Relaxed surfaces of In2CdSnP4 (I-4)

Miller indices refer to the conventional cell with roughly a = 5.9 Å, c = 11.7 Å. A slab's termination, or an adsorbate's site, needn't be the most stable one. Unless it was free, the lattice is the bulk crystal's, which may come from another functional.

A (102) slab (5 Cd, 10 In, 20 P and 5 Sn atoms), relaxed in r2SCAN+rVV10 with the first 8 atoms held:
40
Lattice="5.8692 0 0 0 16.6216 0 0 0 22.7202" pbc="T T F"
P 1.453 4.184 11.345
P 1.447 0.008 11.374
In 2.935 2.093 11.362
In 2.935 6.249 11.362
P 1.488 8.338 11.354
Sn 2.935 10.404 11.362
P 1.481 12.465 11.375
Cd 2.935 14.56 11.362
P 1.366 8.329 6.827
P 1.188 4.208 7.036
P 1.364 16.553 7.011
P 1.331 12.506 7.051
Cd 2.52 2.131 7.583
In 2.529 6.269 7.626
In 2.551 10.343 7.611
Sn 2.567 14.548 7.726
Cd 0.137 8.302 9.114
In 0.049 0.063 9.21
Sn 0.002 4.167 9.235
P 4.414 2.104 9.262
P 4.449 6.258 9.303
P 4.415 10.34 9.303
In 5.862 12.432 9.28
P 4.464 14.573 9.301
P 4.46 2.114 13.433
P 4.426 6.228 13.441
P 4.38 10.433 13.449
P 4.468 14.544 13.405
Sn 5.855 0.013 13.454
In 0.006 8.365 13.476
Cd 0.1 4.185 13.558
In 0.088 12.448 13.569
In 2.571 2.117 15.074
Sn 2.536 6.266 15.058
In 2.552 14.509 15.057
Cd 2.496 10.38 15.166
P 1.267 0.029 15.631
P 1.245 8.232 15.735
P 1.427 4.209 15.827
P 1.297 12.504 15.794

A (100) slab (4 Cd, 8 In, 16 P and 4 Sn atoms), relaxed in r2SCAN+rVV10:
32
Lattice="5.8692 0 0 0 11.7681 0 0 0 26.1461" pbc="T T F"
P 2.295 1.948 7.239
P 3.828 3.552 7.191
In 0.117 2.745 8.555
Sn 3.281 11.756 8.699
Cd 5.209 9.635 8.937
In 3.268 5.262 8.966
P 4.374 7.36 9.989
P 1.5 10.431 10.049
P 1.256 4.407 10.176
P 4.559 1.487 10.268
Cd 2.954 2.985 11.544
In 2.861 8.848 11.52
Sn 5.812 5.979 11.606
In 0.104 0.013 11.713
P 1.387 7.438 13.015
P 1.547 1.554 13.131
P 4.429 4.432 13.075
P 4.374 10.316 13.071
In 2.831 5.897 14.433
Sn 2.992 0.095 14.54
In 0.074 2.964 14.626
Cd 5.85 8.869 14.602
P 4.244 7.371 15.878
P 1.679 10.291 15.97
P 1.435 4.547 16.097
P 4.43 1.476 16.157
Cd 3.595 3.751 17.209
In 5.536 11.146 17.18
Sn 5.522 5.872 17.447
In 2.818 8.629 17.591
P 0.64 7.832 18.907
P 4.976 9.436 18.955

A (110) slab (3 Cd, 6 In, 12 P and 3 Sn atoms), relaxed in r2SCAN+rVV10 with the first 8 atoms held:
24
Lattice="7.2004 0 0 -2.4163 6.7829 0 0 0 24.7847" pbc="T T F"
P -1.219 5.933 11.34
Cd 3.6 0 11.365
P 3.595 2.549 11.389
In -1.208 3.391 11.365
In 0 0 13.44
P 0.01 2.562 13.435
Sn 2.392 3.391 13.44
P 2.374 5.913 13.445
P 3.422 2.649 6.957
P -1.34 6.038 7.113
Cd 5.646 3.565 7.63
In 3.3 0.287 7.654
In 2.434 3.357 9.165
Sn -2.409 6.773 9.224
P 0.01 2.515 9.323
P 2.417 5.92 9.3
P 3.616 2.54 15.501
In 1.19 6.776 15.541
Cd -1.137 3.312 15.61
P -1.203 5.887 15.562
Sn 6.924 0.243 17.17
In 2.052 3.579 17.161
P 2.295 6.046 17.797
P -0.125 2.571 17.951

A (211) slab (4 Cd, 8 In, 16 P and 4 Sn atoms), relaxed in r2SCAN+rVV10 with the first 12 atoms held:
32
Lattice="7.2004 0 0 0.0242 10.9882 0 0 0 24.2824" pbc="T T F"
Cd 6.016 5.497 10.392
P 3.613 6.275 10.736
In 4.808 1.573 11.033
P 2.398 2.38 11.357
In 3.624 8.637 11.673
P 1.227 9.426 11.969
Sn 2.416 4.713 12.314
P 0.034 5.479 12.631
Cd 1.208 0.789 12.954
P 6.005 1.567 13.298
In 0.024 7.853 13.595
P 4.815 8.66 13.918
P 2.28 3.857 7.402
Sn 4.294 2.405 7.632
P 0.964 10.908 7.905
Cd 3.355 10.594 8.29
P 7.014 7.089 8.565
In 1.969 5.903 8.816
In 1.097 2.214 9.051
P 5.956 3.168 9.388
Sn 0.14 9.309 9.668
P 4.95 10.138 10.111
In 6.004 3.875 14.32
P 3.558 4.778 14.612
Sn 4.967 0.031 14.902
P 2.587 0.677 15.19
Cd 3.107 7.288 15.198
In 2.006 3.05 15.66
P 0.824 7.745 16.058
In 0.911 10.2 16.267
P 6.892 3.01 16.654
P 6.287 0.888 16.982
